Relaxed structures from a DFT study of the reaction Si-C + H2 → Si-H + H-C of one molecule with one Si-C bond in hydrogenated amorphous silicon carbonitride (SiCN:H) with 39% H (modelled as Si36N22C28H54)

They can include metastable forms, forms that only their symmetry keeps from distorting, and reference structures, such as a clean host or a free molecule. Many lattices were held, and may come from another functional. Learned potentials proposed many of the starting structures, and made any amorphous part.

A cell of the film after the reaction (28 C, 56 H, 22 N and 36 Si atoms), relaxed in r2SCAN+rVV10:
142
Lattice="11.2074 -0.1609 0 -0.1613 11.5685 -0.4409 -0.002 -0.445 11.0987" pbc="T T T"
C 5.573 8.365 -0.28
C 1.033 7.947 -0.171
H 1.176 3.124 -0.055
Si 3.843 2.149 0.001
N 8.193 6.848 0.112
H 0.102 8.454 0.123
N 3.495 3.857 0.221
N 6.539 10.97 0.206
C 5.73 2.394 0.356
Si 4.733 6.869 0.421
Si 7.543 5.283 0.481
H 10.06 10.559 0.632
H 6.278 0.314 0.706
N 5.805 5.483 0.705
H 1.585 7.653 0.717
N 9.051 10.535 0.755
Si 2.871 11.034 0.815
H 8.638 7.331 0.889
Si 5.806 9.659 0.98
Si 4.999 4.005 1.086
H 6.041 1.822 1.241
N 3.256 1.194 1.304
H 0.649 11.289 1.366
N 4.29 10.223 1.637
H 3.095 8.063 1.787
H 0.313 2.243 1.854
C 3.748 7.206 1.947
C 1.422 10.748 1.92
N 7.053 9.106 2.024
H 1.124 9.694 1.991
H 9.332 4.602 2.096
C 8.238 4.668 2.102
H 3.126 6.323 2.132
H 7.855 3.66 2.321
Si 8.558 9.879 2.321
H 10.404 11.031 2.513
H 0.529 4.776 2.574
H 6.882 8.268 2.576
H 9.523 8.788 2.645
C 4.369 3.605 2.776
H 4.335 7.409 2.838
Si 3.522 1.925 2.902
H 7.935 5.319 2.931
H 3.671 4.41 3.039
H 5.757 1.208 3.314
Si 0.46 2.537 3.304
Si 4.46 10.705 3.317
N 0.492 4.255 3.444
H 5.14 3.591 3.548
C 4.797 0.938 3.776
H 1.185 7.24 3.83
H 5.792 7.422 3.854
N 8.467 10.858 3.866
C 2.008 1.753 4.002
H 9.435 2.159 4.017
Si 1.76 -0.182 4.106
N 10.322 1.693 4.211
H 3.747 6.068 4.163
N 2.968 10.504 4.226
Si 10.219 -0.042 4.283
N 5.803 10.061 4.284
H 7.15 1.91 4.656
N 0.216 11.055 4.719
C 1.268 6.824 4.846
H 5.082 4.744 4.94
Si 5.725 8.438 4.94
Si 0.519 5.098 4.955
H 9.383 5.696 4.976
Si 7.112 11.075 4.982
Si 3.091 6.772 5.261
H 8.177 8.197 5.278
H 0.703 7.5 5.502
Si 4.992 1.27 5.59
C 6.848 1.356 5.555
C 10.003 5.083 5.642
Si 2.228 2.535 5.738
H 9.543 4.093 5.717
C 4.021 8.354 5.764
C 7.317 7.948 5.918
Si 3.395 10.157 5.866
N 1.528 4.127 5.987
H 7.268 4.537 5.954
H 7.269 6.855 6.022
C 4.012 2.644 6.403
Si 4.849 4.388 6.357
H 9.516 1.918 6.511
H 9.977 5.541 6.637
N 4.66 -0.091 6.699
C 6.699 4.155 6.813
Si 0.726 -0.213 6.866
C 1.189 1.547 6.89
C 3.622 5.796 6.877
C 7.277 10.664 6.876
H 0.285 2.15 6.991
Si 7.214 2.35 7.084
C 2.053 10.403 7.135
H 1.639 9.408 7.325
H 10.087 9.692 7.314
Si 2.017 4.964 7.442
Si 4.178 7.499 7.403
C 8.973 1.875 7.463
Si 7.183 8.876 7.529
C 10.315 10.747 7.535
H 7.002 4.77 7.669
H 1.019 6.051 7.661
H 1.771 1.64 7.797
Si 5.841 -0.16 7.987
N 5.666 8.144 8.012
Si 8.841 0.121 8.158
Si 4.394 2.285 8.248
H 9.516 2.48 8.197
C 6.122 1.612 8.436
H 10.774 10.721 8.539
H 0.694 8.766 8.746
N 3.27 8.128 8.787
Si 2.926 11.054 8.768
N 4.664 3.892 8.859
N 2.022 3.993 8.914
C 4.752 10.613 8.961
H 0.211 1.903 9.14
H 6.964 6.256 9.121
H 5.605 4.092 9.186
H 9.139 8.618 9.159
H 7.995 4.089 9.273
C 8.063 8.837 9.268
C 3.096 1.358 9.426
Si 4.812 8.799 9.354
Si 1.49 2.467 9.615
H 3.355 6.664 9.683
Si 1.837 8.613 9.675
Si 3.401 4.379 9.912
C 8.402 0.455 9.999
Si 7.035 1.881 10.076
Si 7.25 7.343 10.094
C 7.965 3.559 10.235
H 5.16 -0.344 10.271
N 2.364 10.184 10.266
H 9.318 0.916 10.414
H 9.026 3.321 10.428
N 3.543 5.952 10.393
H 0.74 6.584 10.4
Si 8.02 10.392 10.473

A cell of the film with the gas or its products, at a minimum along the reaction's path (28 C, 56 H, 22 N and 36 Si atoms), relaxed in r2SCAN+rVV10:
142
Lattice="11.5693 0.2679 -0.4327 0.2692 11.4984 0.0281 -0.4302 0.0328 11.6362" pbc="T T T"
C 7.918 11.158 0.075
H 8.309 3.495 0.247
Si 8.856 1.081 0.279
C 5.411 6.993 0.283
N 5.002 3.082 0.355
H 0.436 3.553 0.54
C 0.224 2.508 0.747
H 0.58 5.448 0.663
H 11.454 8.551 0.68
H 3.595 9.843 0.665
Si 3.456 3.766 0.912
C 8.052 2.69 0.955
Si 3.709 6.882 1.033
H 6.187 6.862 1.046
H 4.84 10.911 1.033
H 11.058 2.795 1.117
C 0.769 8.932 1.087
C 5.103 0.35 1.195
Si 1.806 1.6 1.157
Si 0.386 10.764 1.16
C 10.206 0.386 1.521
Si 6.313 3.171 1.524
Si 7.033 11.113 1.782
N 1.825 11.509 1.808
H 10.749 1.279 1.861
H 8.62 2.939 1.87
H 6.468 4.603 1.906
C 3.402 5.29 1.924
C 2.947 2.492 2.238
H 4.051 9.035 2.281
H 11.598 6.944 2.41
H 4.322 5.144 2.518
C 3.506 8.1 2.457
H 6.221 8.926 2.546
Si 4.353 1.324 2.571
Si 1.686 8.514 2.672
N 7.822 0.458 2.924
N 5.754 2.3 2.943
N 6.415 9.869 2.875
Si 9.716 11.343 3.194
H 9.668 9.859 3.265
Si 2.156 5.543 3.394
C 0.953 6.96 3.355
Si 2.161 11.397 3.488
H 5.668 6.825 3.615
N 1.503 9.84 3.784
C 3.695 0.144 3.878
Si 2.129 2.718 3.876
N 1.183 4.171 3.88
Si 6.91 1.514 3.959
Si 4.333 7.377 4.009
N 1.078 1.326 4.104
H 7.357 3.688 4.24
Si 5.41 10.431 4.217
H 0.692 7.098 4.415
N 7.76 2.835 4.626
N 3.385 5.966 4.613
N 10.298 0.305 4.73
H 10.818 5.789 4.662
H 1.271 9.548 4.721
N 10.536 3.154 4.88
H 5.49 4.454 4.883
C 5.957 0.434 5.125
C 4.779 8.858 5.135
Si 0.024 4.278 5.219
H 9.618 8.71 5.221
Si -0.158 1.382 5.297
Si 4.204 1.114 5.433
C 3.273 2.828 5.409
Si 4.125 4.575 5.452
H 8.612 5.66 5.496
H 3.897 9.164 5.716
Si 8.995 3.202 5.757
H 5.538 8.515 5.856
H 8.401 9.791 5.903
H 6.57 0.269 6.019
C 9.404 9.378 6.061
H 0.86 8.662 6.246
H 1.567 10.302 6.207
Si 10.698 10.713 6.199
C 8.699 4.953 6.328
H 2.223 6.845 6.572
N 0.979 4.258 6.665
C 0.85 9.648 6.725
N 0.777 1.508 6.766
Si 1.951 2.834 6.843
H 1.518 5.111 6.814
N 3.86 0.347 6.928
H 7.756 4.983 6.889
H 9.495 5.309 6.992
H 9.387 8.773 6.974
H 4.559 10.921 6.996
N 4.181 4.976 7.129
N 8.569 2.181 7.153
H 1.871 7.011 7.211
H 7.61 2.528 7.3
H 4.303 5.946 7.397
H 7.233 11.072 7.928
C 10.669 11.581 7.889
H 5.553 2.919 7.967
Si 0.368 0.918 8.325
H 2.959 8.777 8.292
Si 8.85 1.001 8.393
Si 4.383 3.772 8.351
Si 1.719 9.602 8.376
Si 3.339 0.848 8.475
C 2.862 2.684 8.457
H 0.592 5.953 8.72
N 7.796 11.406 8.706
C 2.089 11.352 8.873
H 11.056 5.051 9.01
H 9.318 8.689 9.14
H 5.623 1.162 9.301
H 10.853 6.798 9.32
Si 10.951 10.425 9.405
N 0.226 2.243 9.504
H 4.709 4.458 9.618
C 0.015 5.727 9.62
N 0.668 8.959 9.635
C 4.71 0.763 9.75
H 6.705 9.345 9.825
C 9.451 9.433 9.94
Si 1.826 2.764 10.027
H 5.196 11.202 9.983
H 8.557 2.732 10.063
Si 7.822 10.302 10.083
C 9.035 1.744 10.151
Si 10.837 1.903 10.415
H 3.62 9.533 10.612
Si 1.948 11.339 10.699
H 9.712 8.865 10.839
N 2.042 4.14 11.094
Si 1.079 5.589 11.128
C 0.086 11.357 11.062
H 6.389 0.241 11.212
C 2.353 1.448 11.234
H 5.12 6.243 11.165
Si 1.409 8.587 11.2
C 2.797 9.796 11.286
Si 4.191 1.466 11.408
N 2.045 6.997 11.406
H 5.139 7.994 11.431

A cell of the film with the gas or its products, at a minimum along the reaction's path (28 C, 56 H, 22 N and 36 Si atoms), relaxed in r2SCAN+rVV10:
142
Lattice="11.5693 0.2679 -0.4327 0.2692 11.4984 0.0281 -0.4302 0.0328 11.6362" pbc="T T T"
C 7.818 11.133 0.112
Si 8.769 1.045 0.317
H 8.235 3.463 0.296
C 5.361 6.987 0.262
N 4.925 3.038 0.406
H 0.319 3.568 0.514
H 0.486 5.453 0.592
C 0.128 2.523 0.747
H 3.507 9.841 0.736
H 11.482 8.512 0.82
Si 3.374 3.778 0.91
C 7.977 2.655 1
H 6.178 6.785 0.961
H 10.97 2.807 1.125
Si 3.69 6.888 1.088
Si 1.71 1.633 1.171
C 0.771 8.926 1.188
Si 0.31 10.748 1.199
H 4.7 10.891 1.16
C 4.999 0.314 1.287
C 10.119 0.359 1.552
Si 6.243 3.144 1.572
N 1.436 0.057 1.811
Si 6.948 11.068 1.822
H 10.655 1.264 1.873
H 8.547 2.898 1.915
H 6.396 4.579 1.93
C 3.342 5.289 1.933
C 2.838 2.552 2.238
H 4.171 8.991 2.38
H 4.261 5.071 2.503
H 6.405 8.784 2.479
Si 4.24 1.399 2.589
C 3.585 8.086 2.582
Si 1.746 8.549 2.778
N 7.741 0.416 2.946
N 6.479 9.722 2.869
N 5.681 2.283 3.006
H 0.051 6.752 3.026
H 5.633 6.394 3.194
Si 9.642 11.323 3.231
H 9.618 9.841 3.317
Si 2.158 5.545 3.458
C 1.012 7.006 3.485
Si 1.957 11.508 3.52
H 4.112 10.87 3.665
N 1.471 9.899 3.847
C 3.436 0.351 3.865
Si 2.037 2.738 3.907
Si 6.819 1.422 4.004
N 1.135 4.215 3.962
Si 4.571 7.108 3.964
N 0.876 1.423 4.106
H 7.23 3.576 4.316
Si 5.843 9.856 4.502
N 3.464 5.864 4.629
H 0.817 7.138 4.56
N 7.665 2.735 4.7
H 4.374 9.793 4.727
N 10.202 0.304 4.78
H 10.78 5.825 4.781
H 1.317 9.599 4.798
Si 11.282 1.681 4.923
N 10.432 3.195 4.983
C 5.905 0.238 5.137
H 5.506 4.334 5.068
C 5.775 8.063 5.177
H 9.451 8.734 5.224
Si -0.033 4.297 5.306
H 6.676 7.443 5.276
Si 4.129 0.985 5.447
C 3.222 2.756 5.441
Si 4.102 4.478 5.525
H 8.467 5.622 5.472
Si 8.877 3.192 5.826
H 6.476 0.239 6.078
C 9.33 9.347 6.123
H 8.314 9.757 6.117
H 5.303 8.151 6.169
Si 10.624 10.683 6.235
C 8.51 4.947 6.335
H 0.763 8.584 6.304
H 1.509 10.208 6.278
N 0.953 4.23 6.728
N 0.702 1.474 6.792
H 7.536 4.993 6.839
C 0.761 9.576 6.778
Si 1.902 2.78 6.871
H 1.536 5.06 6.864
N 3.791 0.26 6.964
H 9.267 5.336 7.025
H 9.417 8.685 6.993
H 4.39 10.792 7.011
N 4.069 4.923 7.196
N 8.502 2.205 7.255
H 4.246 5.894 7.434
H 7.58 2.608 7.478
C 10.591 11.547 7.926
H 5.493 2.886 8.014
H 7.113 11.073 7.981
H 2.846 8.677 8.326
Si 0.297 0.878 8.353
Si 8.77 0.969 8.438
Si 4.31 3.719 8.409
Si 1.627 9.536 8.431
Si 3.272 0.781 8.511
C 2.803 2.614 8.486
H 0.709 6.168 8.724
N 7.718 11.368 8.742
H 11.24 5.091 8.794
C 2.013 11.297 8.908
H 10.836 6.77 9.246
H 9.254 8.637 9.242
H 5.541 1.116 9.362
N 0.154 2.206 9.528
C 0.085 5.788 9.538
Si 10.871 10.398 9.453
H 4.633 4.39 9.684
N 0.587 8.93 9.712
C 4.63 0.705 9.806
H 6.629 9.307 9.858
Si 1.756 2.736 10.043
C 9.375 9.415 10.013
H 5.128 11.147 10.039
H 8.468 2.688 10.1
Si 7.736 10.272 10.124
C 8.952 1.704 10.193
Si 10.754 1.88 10.441
H 3.572 9.544 10.689
Si 1.867 11.32 10.738
H 9.644 8.886 10.935
N 1.986 4.138 11.078
Si 1.048 5.604 11.11
H 4.99 6.28 11.091
C 0.005 11.333 11.1
H 6.293 0.223 11.25
C 2.27 1.433 11.265
Si 1.357 8.581 11.271
C 2.734 9.797 11.347
Si 4.105 1.418 11.464
N 2.009 7.001 11.472
H 5.093 8.008 11.453

A cell of the film after the reaction (28 C, 56 H, 22 N and 36 Si atoms), relaxed in r2SCAN+rVV10:
142
Lattice="11.5693 0.2679 -0.4327 0.2692 11.4984 0.0281 -0.4302 0.0328 11.6362" pbc="T T T"
Si 4.559 1.307 -0.095
H 5.509 7.947 -0.103
C 7.886 11.193 0.067
Si 8.819 1.098 0.312
H 8.183 3.492 0.309
C 5.324 6.95 0.312
N 4.934 2.97 0.445
H 0.385 3.541 0.558
H 0.503 5.392 0.656
H 3.488 9.814 0.733
C 0.17 2.499 0.774
H 11.403 8.514 0.761
C 7.982 2.674 1.022
Si 3.391 3.713 0.965
H 6.113 6.723 1.037
H 10.998 2.795 1.137
Si 3.631 6.837 1.088
C 0.713 8.902 1.146
Si 1.731 1.578 1.202
Si 0.311 10.734 1.187
H 4.802 10.749 1.186
C 5.058 0.189 1.368
C 10.154 0.381 1.546
Si 6.234 3.1 1.619
Si 7.116 11.021 1.781
H 10.713 1.268 1.87
H 8.566 2.944 1.921
N 1.716 11.504 1.864
H 6.353 4.535 1.995
C 3.325 5.241 1.965
C 2.864 2.465 2.291
H 6.783 8.684 2.334
H 4.058 8.94 2.325
H 4.248 5.086 2.548
H 11.553 6.947 2.528
C 3.464 8.045 2.54
Si 4.238 1.259 2.673
Si 1.642 8.518 2.748
N 7.066 9.565 2.77
N 7.813 0.439 2.944
N 5.665 2.215 3.03
Si 9.704 11.339 3.239
H 9.742 9.865 3.335
H 4.805 10.009 3.271
H 5.593 6.521 3.358
C 0.925 6.961 3.444
Si 2.108 5.523 3.465
Si 1.872 11.483 3.562
N 1.356 9.863 3.833
Si 2.028 2.705 3.934
C 3.321 0.305 4.021
Si 6.846 1.399 3.994
N 1.118 4.183 3.98
Si 4.41 7.192 3.981
H 3.951 10.781 4.002
N 0.811 1.43 4.1
Si 5.963 9.911 4.129
H 7.099 3.54 4.452
H 0.695 7.095 4.511
N 7.645 2.721 4.728
N 3.377 5.893 4.659
H 1.042 9.559 4.742
N 10.207 0.329 4.814
H 10.796 5.833 4.819
C 5.889 0.164 5.024
Si 11.273 1.707 4.958
N 10.424 3.216 5.031
H 5.456 4.394 4.993
C 5.304 8.426 5.142
H 9.371 8.834 5.19
Si -0.028 4.299 5.34
H 8.386 5.639 5.413
Si 4.141 0.993 5.487
C 3.227 2.77 5.465
Si 4.073 4.506 5.524
H 6.048 7.874 5.734
Si 8.859 3.227 5.837
H 4.591 8.878 5.853
H 6.746 11.52 5.973
C 9.329 9.369 6.144
H 1.52 10.158 6.231
Si 10.631 10.701 6.25
C 8.449 4.988 6.292
H 0.736 8.563 6.338
H 8.318 9.772 6.266
N 0.735 1.489 6.802
N 0.978 4.243 6.754
H 7.476 5.023 6.799
C 0.764 9.573 6.773
Si 1.93 2.796 6.902
H 1.556 5.078 6.867
H 9.496 8.639 6.945
H 9.197 5.411 6.973
N 3.987 0.316 7.052
H 4.768 10.935 7.14
N 4.111 4.929 7.201
N 8.549 2.298 7.31
H 4.278 5.901 7.443
H 7.67 2.747 7.605
C 10.615 11.576 7.929
H 7.103 11.214 7.972
H 5.549 2.923 8.112
H 2.857 8.665 8.312
Si 0.335 0.884 8.361
Si 8.807 1.025 8.448
Si 4.34 3.745 8.442
Si 1.646 9.535 8.417
C 2.846 2.617 8.518
Si 3.326 0.787 8.559
H 0.61 6.019 8.749
N 7.747 11.432 8.725
H 11.1 5.023 8.922
C 2.051 11.293 8.898
H 9.243 8.678 9.168
H 10.813 6.738 9.334
H 5.567 1.098 9.446
Si 10.883 10.406 9.439
N 0.209 2.201 9.546
C 0.012 5.706 9.609
H 4.609 4.459 9.706
N 0.591 8.927 9.687
H 6.628 9.374 9.838
C 4.657 0.669 9.874
C 9.372 9.43 9.962
Si 1.805 2.71 10.081
H 8.551 2.76 10.111
Si 7.756 10.321 10.087
H 5.151 11.102 10.066
C 9.001 1.759 10.2
Si 10.8 1.884 10.451
H 3.561 9.487 10.694
Si 1.884 11.29 10.733
H 9.619 8.873 10.873
N 2.007 4.095 11.13
Si 1.031 5.542 11.146
H 4.979 6.26 11.127
C 0.025 11.327 11.094
H 6.355 0.299 11.241
C 2.299 1.382 11.301
Si 1.332 8.547 11.253
C 2.72 9.753 11.344
N 1.971 6.959 11.459

A cell of the film after the gas was taken out (28 C, 54 H, 22 N and 36 Si atoms), relaxed in r2SCAN+rVV10:
140
Lattice="11.5693 0.2679 -0.4327 0.2692 11.4984 0.0281 -0.4302 0.0328 11.6362" pbc="T T T"
H 5.574 7.97 -0.17
C 7.918 11.154 0.082
H 8.306 3.492 0.243
Si 8.856 1.078 0.281
C 5.415 7 0.314
N 4.998 3.087 0.359
H 0.438 3.553 0.532
H 0.503 5.464 0.521
C 0.225 2.508 0.745
H 11.453 8.553 0.684
H 3.599 9.85 0.676
Si 3.451 3.771 0.916
C 8.05 2.688 0.953
H 4.843 10.915 1.035
H 11.059 2.8 1.115
Si 3.708 6.884 1.054
H 6.187 6.866 1.08
C 0.768 8.934 1.096
C 5.105 0.354 1.197
Si 1.805 1.599 1.158
Si 0.388 10.765 1.166
C 10.206 0.387 1.525
Si 6.312 3.174 1.525
Si 7.032 11.116 1.789
N 1.826 11.51 1.813
H 10.746 1.282 1.865
H 8.619 2.94 1.866
H 6.471 4.605 1.907
C 3.396 5.289 1.936
C 2.944 2.494 2.24
H 4.042 9.041 2.295
H 11.59 6.943 2.385
H 4.31 5.135 2.537
C 3.496 8.106 2.473
Si 4.351 1.327 2.573
H 6.216 8.932 2.555
Si 1.676 8.516 2.684
N 7.823 0.462 2.932
N 5.752 2.305 2.946
N 6.412 9.874 2.884
Si 9.716 11.34 3.198
C 0.935 6.959 3.349
H 9.663 9.857 3.263
Si 2.143 5.547 3.401
Si 2.157 11.399 3.494
H 5.65 6.827 3.637
N 1.492 9.845 3.792
C 3.692 0.15 3.882
Si 2.123 2.721 3.877
N 1.172 4.171 3.876
Si 6.908 1.52 3.964
Si 4.317 7.385 4.028
N 1.075 1.327 4.109
H 7.355 3.698 4.247
Si 5.407 10.438 4.225
H 0.657 7.087 4.405
N 7.753 2.843 4.634
H 10.795 5.776 4.649
N 3.36 5.98 4.626
N 10.309 0.288 4.735
H 1.166 9.575 4.707
N 10.531 3.143 4.884
H 5.475 4.484 4.941
C 5.954 0.443 5.129
C 4.774 8.868 5.146
Si 0.012 4.273 5.213
H 9.583 8.704 5.223
Si -0.159 1.374 5.304
Si 4.2 1.124 5.435
C 3.264 2.837 5.413
Si 4.094 4.597 5.474
H 8.619 5.657 5.544
H 3.892 9.178 5.727
Si 8.993 3.193 5.766
H 5.532 8.526 5.868
H 8.386 9.815 5.894
H 6.564 0.279 6.026
C 9.379 9.379 6.061
H 1.58 10.187 6.202
Si 10.699 10.689 6.203
H 0.835 8.571 6.303
C 8.714 4.936 6.364
N 0.971 4.267 6.657
C 0.838 9.58 6.74
N 0.775 1.505 6.771
Si 1.942 2.837 6.845
H 1.52 5.118 6.794
N 3.859 0.353 6.929
H 7.78 4.963 6.939
H 9.522 5.276 7.022
H 9.342 8.777 6.975
H 4.558 10.927 6.992
N 8.562 2.148 7.142
N 4.105 5.006 7.152
H 7.592 2.472 7.271
H 4.222 5.979 7.414
H 5.537 2.969 7.948
H 7.241 11.048 7.932
C 10.675 11.563 7.892
Si 0.372 0.902 8.327
H 2.934 8.712 8.29
Si 8.851 0.983 8.393
Si 4.355 3.795 8.36
Si 1.713 9.57 8.388
Si 3.338 0.847 8.476
C 2.853 2.682 8.459
H 0.853 6.162 8.681
N 7.797 11.39 8.711
C 2.095 11.331 8.871
H -0.218 4.821 9.13
H 10.945 6.77 9.142
H 9.323 8.68 9.151
H 5.62 1.184 9.297
Si 10.952 10.418 9.417
N 0.226 2.232 9.504
C 0.192 5.78 9.464
H 4.685 4.468 9.632
C 4.713 0.774 9.749
N 0.668 8.953 9.658
H 6.705 9.335 9.839
Si 1.823 2.76 10.03
C 9.452 9.425 9.952
H 5.212 11.214 9.977
H 8.554 2.721 10.057
Si 7.823 10.291 10.093
C 9.035 1.735 10.15
Si 10.836 1.899 10.417
H 3.624 9.53 10.625
Si 1.95 11.334 10.701
H 9.714 8.856 10.85
N 2.042 4.14 11.094
Si 1.098 5.602 11.068
C 0.088 11.355 11.068
H 6.388 0.236 11.217
C 2.353 1.445 11.234
H 5.129 6.253 11.193
Si 1.413 8.588 11.22
C 2.801 9.797 11.299
Si 4.192 1.47 11.409
N 2.052 6.999 11.425

A cell of the film with the gas or its products, at a minimum along the reaction's path (28 C, 56 H, 22 N and 36 Si atoms), relaxed in r2SCAN+rVV10:
142
Lattice="11.2505 -0.0813 -0.3651 -0.0861 11.3931 0.3412 -0.3669 0.3356 11.7494" pbc="T T T"
Si 6.996 0.422 -0.044
H 9.185 2.844 0.086
C 9.461 3.907 0.097
Si 10.924 8.066 0.165
H 3.52 0.841 0.268
H 5.98 1.442 0.331
H 0.118 5.908 0.342
Si 3.967 6.349 0.381
Si 2.483 8.708 0.394
Si 5.385 9.026 0.413
H 9.217 9.626 0.486
N 9.427 8.667 0.732
N 0.951 9.298 0.906
Si 8.11 7.538 0.972
H 9.563 4.217 1.137
N -0.057 6.508 1.148
N 2.578 7.13 1.076
H 1.779 3.001 1.159
N 3.874 9.453 1.206
H 5.993 5.208 1.318
H 1.985 3.482 1.693
C 6.569 8.378 1.687
H 8.802 11.193 1.75
C 5.134 5.732 1.755
C 7.723 11.336 1.884
H 9.615 6.243 2.086
H 7.712 0.807 2.214
Si 1.309 6.729 2.184
H 4.555 4.983 2.314
N 8.684 6.597 2.326
Si 0.885 9.585 2.597
H 9.285 9.381 2.837
Si 7.063 9.83 2.805
H -0.103 10.656 2.824
Si 5.701 7.13 2.892
H 10.951 4.64 3.034
Si 3.903 9.35 2.981
N 0.501 7.995 3.157
H 1.99 1.148 3.301
N 2.1 5.716 3.307
H 4.137 3.015 3.414
N 2.363 9.962 3.43
H 5.243 11.394 3.424
H 9.649 1.079 3.593
H 9.352 4.21 3.623
N 4.178 7.706 3.633
C 5.396 10.319 3.607
H 1.722 4.864 3.718
C 8.597 9.253 3.693
C 10.417 4.226 3.892
Si 8.55 7.387 3.897
H 10.736 3.189 4.016
N 6.868 7.018 4.199
C 1.835 0.944 4.366
H 5.273 2.081 4.417
C 4.412 2.763 4.447
Si 3.032 6.65 4.473
C 9.319 0.674 4.555
H 0.833 1.313 4.609
H 6.042 4.935 4.624
H 8.262 0.937 4.691
H 5.427 10.189 4.699
Si 0.287 8.025 4.87
Si 9.493 10.213 4.989
Si 1.767 10.538 4.971
H 6.484 6.981 5.138
C 9.99 7.011 5.158
H 9.88 1.185 5.348
Si 2.963 2.019 5.33
Si 4.95 4.305 5.377
N 1.877 7.531 5.438
C 0.056 9.858 5.367
Si 10.493 5.23 5.466
N 1.887 3.331 5.571
N 3.625 5.454 5.603
H 0.966 2.985 5.834
H 8.253 4.57 6.16
Si 2.292 4.68 6.524
C 9.251 4.511 6.62
H 7.879 9.31 6.607
C 8.96 9.526 6.655
C 2.403 10.046 6.655
H 6.385 2.994 6.811
H 9.471 3.448 6.806
N 0.729 5.319 6.752
H 4.998 10.762 6.768
N 3.516 1.41 6.897
Si 9.864 7.877 6.885
C 5.561 3.694 7.044
Si 2.091 8.146 7.033
H 6.754 6.078 7.112
Si 0.599 10.047 7.188
Si 3.698 11.056 7.446
H 0.652 6.015 7.499
H 8.89 0.616 7.612
H 4.234 7.52 7.679
C 0.399 8.281 7.848
Si 4.193 2.734 7.886
H 6.362 8.421 7.999
Si 6.327 5.042 8.11
Si 9.28 10.605 8.14
C 3 4.195 8.177
N 8.996 7.069 8.195
C 3.292 7.483 8.248
Si 9.222 5.324 8.29
H 6.377 11.215 8.488
H 2.116 3.85 8.74
C -0.098 10.73 8.786
H 0.312 0.293 8.869
N 6.016 8.629 8.936
H 10.513 5.036 8.992
H 6.012 1.812 9.065
H 7.966 3.47 9.143
Si 3.571 5.746 9.11
N 3.781 10.508 9.093
C 7.794 4.557 9.164
N 5.307 5.866 9.241
C 4.956 1.907 9.348
Si 6.588 10.182 9.532
Si 3.477 8.805 9.6
Si 0.422 9.016 9.566
C 8.4 9.832 9.59
Si 8.833 7.978 9.714
Si 4.297 0.276 9.983
Si 5.902 7.298 10.062
H 4.929 2.608 10.193
N 10.502 8.184 10.226
N 1.945 8.992 10.413
H 8.916 10.315 10.427
H 2.449 1.753 10.496
H 7.615 1.419 10.797
Si 7.714 5.124 10.942
H 1.861 5.446 10.914
C 2.959 5.457 10.865
C 7.608 7.039 10.937
C 2.842 0.866 11.014
C 4.49 7.995 11.037
H 3.288 4.426 11.067
C 5.693 10.768 11.115
H 10.067 4.325 11.353
H 1.929 11.556 11.462
H 6.47 4.615 11.579
